Relaxed structures: I-42d CuInSe2(110) on F-43m CuI(110)

1 cell of CuInSe2(110) on 2 of CuI(110), with [1-11] along [1-1-2]; the film is strained by +3.4% and +3.1% in the plane and −2.7% along its normal. The learned potential PET-MAD placed the film on the substrate, for up to three pairs of terminations. DFT then relaxed up to 6 Å on each side of the interface, with the rest of the substrate held and the rest of the film rigid, and the same atoms of each slab alone.

The interface (29 Cu, 18 I, 11 In and 22 Se atoms), relaxed in r2SCAN+rVV10:
80
Lattice="4.2321 5.9851 0 -4.2321 5.9851 0 0 0 53.76" pbc="T T F"
I -2.132 7.417 7.296
I 2.1 7.417 7.296
Cu -0.018 0.667 8.488
Cu -0.018 6.653 8.488
Cu -2.095 8.703 9.479
Cu 2.138 8.703 9.479
I 0.013 4.346 9.611
I 0.013 10.332 9.611
Cu 0.006 5.941 11.612
Cu 0.006 11.926 11.612
I -2.112 7.434 11.734
I 2.12 7.434 11.734
Cu -2.116 2.993 13.808
Cu 2.116 2.993 13.808
I 0 4.489 13.808
I 0 10.474 13.808
Cu 0 0 15.924
Cu 0 5.985 15.924
I -2.116 7.481 15.924
I 2.116 7.481 15.924
Cu -2.116 2.993 18.04
Cu 2.116 2.993 18.04
I 0 4.489 18.04
I 0 10.474 18.04
I -2.115 7.465 20.139
I 2.118 7.475 20.146
Cu 0.009 5.973 20.159
Cu -0.005 11.956 20.162
Cu -2.119 8.972 22.238
I 0 4.475 22.266
Cu 2.122 8.945 22.275
I 0.003 10.457 22.272
I -2.109 7.378 24.303
I 2.115 7.465 24.387
Cu 0.085 5.83 24.505
Cu -0.071 11.848 24.494
Se -0.16 4.541 26.443
Se 0.121 10.402 26.351
Cu -2.063 3.092 26.571
In 2.02 3.2 26.616
Se 1.997 7.418 28.302
In 0.014 0.052 28.427
Cu 0.013 5.974 28.361
Se -1.972 7.427 28.536
Se 0.118 4.45 30.267
In -2.109 3.017 30.392
Cu 2.108 3.013 30.395
Se -0.116 10.425 30.509
Se -2.237 7.435 32.262
Cu 0 0.013 32.378
In 0.002 6.008 32.378
Se 2.24 7.436 32.498
Se 0.125 10.428 34.252
Cu -2.115 3.006 34.372
In 2.118 3.016 34.37
Se -0.121 4.443 34.486
Se 1.995 7.435 36.244
In 0.002 0.023 36.361
Cu 0.001 5.998 36.361
Se -1.992 7.436 36.48
Se 0.125 4.442 38.234
In -2.114 3.016 38.352
Cu 2.117 3.006 38.354
Se -0.121 10.428 38.468
Se -2.237 7.435 40.226
Cu 0 0.013 40.343
In 0.002 6.008 40.343
Se 2.24 7.436 40.462
Se 0.126 10.422 42.197
In -2.089 8.979 42.346
Se -0.108 4.41 42.43
Cu 2.107 8.973 42.394
Se 1.912 7.335 44.203
In 4.186 6.036 44.296
Se -1.988 7.36 44.422
Cu -0.064 5.761 44.456
In -1.984 3.477 45.646
Cu 2.078 3.381 45.682
Se -0.079 10.422 46.346
Se 0.171 4.507 46.474

The strained slab of I-42d CuInSe2(110) alone (11 Cu, 11 In and 22 Se atoms), relaxed in r2SCAN+rVV10:
44
Lattice="4.2321 5.9851 0 -4.2321 5.9851 0 0 0 33.6" pbc="T T F"
Se -0.169 4.479 6.695
Se 0.081 10.396 6.823
Cu -2.08 3.369 7.477
In 1.986 3.46 7.524
Cu 0.09 5.758 8.685
Se 2.004 7.346 8.739
In -4.175 6.016 8.862
Se -1.905 7.322 8.971
Se 0.113 4.404 10.724
Cu -2.106 8.959 10.771
In 2.097 8.966 10.816
Se -0.12 10.416 10.961
Se -2.239 7.426 12.702
Cu -0.001 0.004 12.819
In 0 5.999 12.819
Se 2.238 7.427 12.938
Se 0.123 10.418 14.692
Cu -2.117 2.997 14.812
In 2.116 3.006 14.81
Se -0.123 4.434 14.926
Se 1.993 7.426 16.684
In 0 0.014 16.801
Cu -0.002 5.989 16.801
Se -1.994 7.427 16.92
Se 0.123 4.433 18.674
In -2.116 3.006 18.792
Cu 2.116 2.997 18.794
Se -0.123 10.419 18.909
Se -2.239 7.426 20.666
Cu -0.001 0.004 20.783
In 0 5.999 20.783
Se 2.238 7.427 20.902
Se 0.124 10.412 22.638
In -2.091 8.97 22.786
Cu 2.105 8.964 22.834
Se -0.11 4.401 22.87
Se 1.91 7.326 24.643
In 4.184 6.027 24.736
Cu -0.066 5.752 24.896
Se -1.99 7.351 24.862
Cu 2.076 3.372 26.122
In -1.986 3.468 26.086
Se -0.081 10.413 26.786
Se 0.169 4.497 26.915
